Relaxed crystal structures

CsNa2H3 (Immm), relaxed in r2SCAN:
{"group": "Immm", "cell": {"a": 4.213, "b": 4.724, "c": 11.799}, "sites": [["Cs", "2a", 0, 0, 0], ["Na", "4i", 0, 0, 0.3095], ["H", "2c", 0.5, 0.5, 0], ["H", "4j", 0.5, 0, 0.2255]]}

NaSiH3 (R3m), relaxed in r2SCAN:
{"group": "R3m", "cell": {"a": 4.438, "c": 12.717}, "sites": [["Si", "3a", 0, 0, 0], ["Na", "3a", 0, 0, 0.4959], ["H", "9b", 0.1672, 0.8328, 0.936]]}

NaSiH3 (P63mc), relaxed in r2SCAN:
{"group": "P6_3mc", "cell": {"a": 4.686, "c": 9.343}, "sites": [["Si", "2b", "1/3", "2/3", 0], ["Na", "2b", "1/3", "2/3", 0.3163], ["H", "6c", 0.1749, 0.8251, 0.9113]]}

NaSiH3 (Pnma), relaxed in r2SCAN:
{"group": "Pnma", "cell": {"a": 7.804, "b": 4.922, "c": 6.372}, "sites": [["Na", "4c", 0.1983, 0.25, 0.1392], ["Si", "4c", 0.0312, 0.25, 0.6502], ["H", "4c", 0.2155, 0.25, 0.5663], ["H", "8d", 0.0662, 0.0242, 0.8145]]}

NaSiH3 (Pnma), relaxed in r2SCAN:
{"group": "Pnma", "cell": {"a": 8.494, "b": 4.917, "c": 6.091}, "sites": [["Na", "4c", 0.1641, 0.25, 0.1678], ["Si", "4c", 0.066, 0.25, 0.6574], ["H", "4c", 0.8971, 0.25, 0.7427], ["H", "8d", 0.1192, 0.0223, 0.816]]}

CsNaH2 (P4/nmm), relaxed in r2SCAN:
{"group": "P4/nmm", "origin": 2, "cell": {"a": 4.499, "c": 8.904}, "sites": [["Cs", "2c", 0.25, 0.25, 0.6823], ["Na", "2c", 0.25, 0.25, 0.0804], ["H", "2a", 0.75, 0.25, 0], ["H", "2c", 0.25, 0.25, 0.3329]]}

CsNa2H3 (I4/mmm), relaxed in r2SCAN:
{"group": "I4/mmm", "cell": {"a": 4.485, "c": 11.645}, "sites": [["Cs", "2a", 0, 0, 0], ["Na", "4e", 0, 0, 0.3091], ["H", "2b", 0, 0, 0.5], ["H", "4d", 0, 0.5, 0.25]]}

CsRbNa2H4 (P4mm), relaxed in r2SCAN:
{"group": "P4mm", "cell": {"a": 4.434, "c": 8.777}, "sites": [["Cs", "1a", 0, 0, 0.685], ["Rb", "1b", 0.5, 0.5, 0.3235], ["Na", "1a", 0, 0, 0.0826], ["Na", "1b", 0.5, 0.5, 0.9182], ["H", "2c", 0.5, 0, -0.0011], ["H", "1a", 0, 0, 0.3359], ["H", "1b", 0.5, 0.5, 0.6581]]}
